Relaxed surfaces of Al2Fe2Mn (Cmmm)

Miller indices refer to the conventional cell with roughly a = 18.8 Å, b = 3.7 Å, c = 3.7 Å. A slab's termination, or an adsorbate's site, needn't be the most stable one. Unless it was free, the lattice is the bulk crystal's, which may come from another functional.

A (100) slab (8 Al, 8 Fe and 4 Mn atoms), relaxed in r2SCAN:
20
Lattice="3.6931 0 0 0 3.715 0 0 0 31.4066" pbc="T T F"
Mn 1.847 0 7.076
Al 0 1.858 7.264
Fe 0 0 9.088
Fe 1.847 1.858 9.083
Al 0 1.858 10.944
Al 1.847 0 10.967
Fe 0 0 12.804
Fe 1.847 1.858 12.803
Al 0 1.858 14.635
Mn 1.847 0 14.724
Mn 1.847 1.858 16.682
Al 0 0 16.772
Fe 1.847 0 18.604
Fe 0 1.858 18.602
Al 1.847 1.858 20.439
Al 0 0 20.462
Fe 1.847 0 22.324
Fe 0 1.858 22.319
Al 0 0 24.143
Mn 1.847 1.858 24.331

A (511) slab (20 Al, 20 Fe and 10 Mn atoms), relaxed in r2SCAN:
50
Lattice="5.2384 0 0 -1.3483 11.5739 0 0 0 23.0557" pbc="T T F"
Al -0.043 5.905 6.999
Mn -0.028 1.329 7.089
Al 2.57 5.908 7.05
Al 2.565 10.42 7.054
Mn -0.056 10.471 7.121
Al 2.598 1.427 7.2
Fe 1.239 3.612 7.359
Fe 3.924 3.636 7.371
Fe 1.248 8.14 7.362
Fe 3.873 8.157 7.356
Al 2.58 4.476 9.348
Fe 3.891 6.713 9.348
Mn 1.231 11.412 9.35
Fe 1.279 2.164 9.39
Fe 3.906 2.191 9.395
Al -0.027 4.495 9.388
Fe 1.272 6.716 9.366
Al -0.071 8.99 9.367
Mn 2.543 9.085 9.352
Al 3.842 11.504 9.398
Fe 1.282 0.695 11.546
Fe 3.889 0.69 11.533
Al -0.031 2.963 11.528
Al 2.588 2.963 11.528
Fe 1.287 5.237 11.523
Fe 3.894 5.232 11.51
Mn -0.033 7.549 11.538
Al 2.586 7.495 11.451
Mn 3.861 9.952 11.517
Al 1.242 10.006 11.605
Al -0.035 1.433 13.668
Al 2.596 1.451 13.708
Fe 1.271 3.736 13.661
Fe 3.897 3.763 13.665
Al -0.014 5.997 13.658
Mn 2.597 6.089 13.706
Mn 1.285 8.416 13.703
Al 3.899 8.511 13.688
Fe -0.063 10.788 13.707
Fe 2.556 10.785 13.69
Fe 1.252 2.292 15.685
Fe 3.937 2.315 15.697
Fe -0.045 9.344 15.699
Fe 2.58 9.361 15.694
Al 2.579 4.5 15.856
Mn 3.885 7.03 15.935
Al 2.606 0.019 16.006
Mn -0.033 4.598 15.966
Al 1.263 7.081 16.001
Al 5.22 0.022 16.057

A (010) slab (24 Al, 24 Fe and 12 Mn atoms), relaxed in r2SCAN:
60
Lattice="3.6931 0 0 0 19.0872 0 0 0 23.5676" pbc="T T F"
Al 1.847 9.544 6.933
Mn 1.847 5.689 7.003
Mn 1.847 13.398 7.003
Al 0 0 7.07
Al 0 3.633 7.114
Al 0 15.454 7.114
Fe 0 7.698 7.301
Fe 0 11.389 7.301
Fe 1.847 1.869 7.369
Fe 1.847 17.218 7.369
Al 0 9.544 8.927
Mn 1.847 3.775 9.011
Al 0 5.81 8.955
Fe 1.847 7.674 8.955
Fe 1.847 11.413 8.955
Al 0 13.277 8.955
Mn 1.847 15.313 9.011
Al 1.847 0 9.087
Fe 0 1.819 9.096
Fe 0 17.268 9.095
Mn 1.847 5.74 10.83
Fe 0 7.673 10.781
Al 1.847 9.543 10.793
Fe 0 11.414 10.781
Mn 1.847 13.347 10.83
Al 0 0 10.942
Fe 1.847 1.867 10.919
Al 0 3.698 10.883
Al 0 15.39 10.882
Fe 1.847 17.22 10.918
Fe 1.847 7.677 12.649
Al 0 9.544 12.626
Fe 1.847 11.411 12.649
Mn 1.847 3.803 12.738
Al 0 5.846 12.685
Al 0 13.241 12.685
Mn 1.847 15.284 12.738
Al 1.847 0 12.774
Fe 0 1.871 12.786
Fe 0 17.216 12.786
Fe 0 7.725 14.472
Al 1.847 9.544 14.481
Fe 0 11.363 14.472
Al 0 0 14.64
Fe 1.847 1.87 14.613
Al 0 3.734 14.613
Mn 1.847 5.769 14.556
Mn 1.847 13.318 14.556
Al 0 15.354 14.613
Fe 1.847 17.217 14.613
Fe 1.847 7.674 16.199
Fe 1.847 11.413 16.199
Fe 0 1.845 16.267
Fe 0 17.242 16.267
Al 0 5.91 16.454
Al 0 9.544 16.498
Al 0 13.177 16.454
Al 1.847 0 16.635
Mn 1.847 3.854 16.564
Mn 1.847 15.233 16.564

A (311) slab (20 Al, 20 Fe and 10 Mn atoms, net moment 0.6 μB), relaxed in r2SCAN with the first 18 atoms held:
50
Lattice="5.2384 0 0 1.2863 10.3206 0 0 0 25.9165" pbc="T T F"
Al 2.604 0.997 11.005
Al 5.223 0.997 11.005
Fe 2.588 9.096 11.507
Fe 5.207 9.105 11.511
Mn 3.906 6.815 11.984
Al 1.286 6.902 12.02
Al 2.604 4.415 12.412
Mn 5.223 4.503 12.449
Fe 1.302 2.221 12.925
Fe 3.921 2.212 12.922
Al 0 0 13.427
Al 2.619 0 13.427
Fe 2.604 8.108 13.933
Fe 5.223 8.099 13.929
Mn 1.302 5.818 14.406
Al 3.921 5.905 14.442
Al 5.238 3.418 14.834
Mn 2.619 3.506 14.871
Mn 3.927 8.895 7.149
Al 1.32 8.9 7.264
Al 2.618 6.361 7.514
Mn 5.237 6.443 7.55
Fe 1.3 4.172 8.247
Fe 3.917 4.188 8.253
Al 2.616 1.92 8.429
Al 5.231 1.939 8.396
Fe 2.584 10.088 9.12
Fe 5.224 10.066 9.11
Mn 1.27 7.795 9.597
Al 3.881 7.897 9.601
Al 5.21 5.431 10.034
Mn 2.584 5.507 10.03
Fe 1.296 3.178 10.514
Fe 3.917 3.206 10.514
Fe 1.31 1.213 15.343
Fe 3.934 1.227 15.326
Al 1.299 9.288 15.836
Al 3.928 9.312 15.868
Fe 2.607 7.128 16.332
Fe 5.236 7.119 16.334
Mn 3.942 4.79 16.85
Al 1.333 4.856 16.882
Al 2.644 2.398 17.327
Mn 5.252 2.525 17.425
Fe 1.311 0.24 17.626
Fe 3.996 0.256 17.613
Al 3.945 8.496 18.437
Al 1.323 8.469 18.47
Fe 5.234 6.25 18.557
Fe 2.673 6.256 18.559
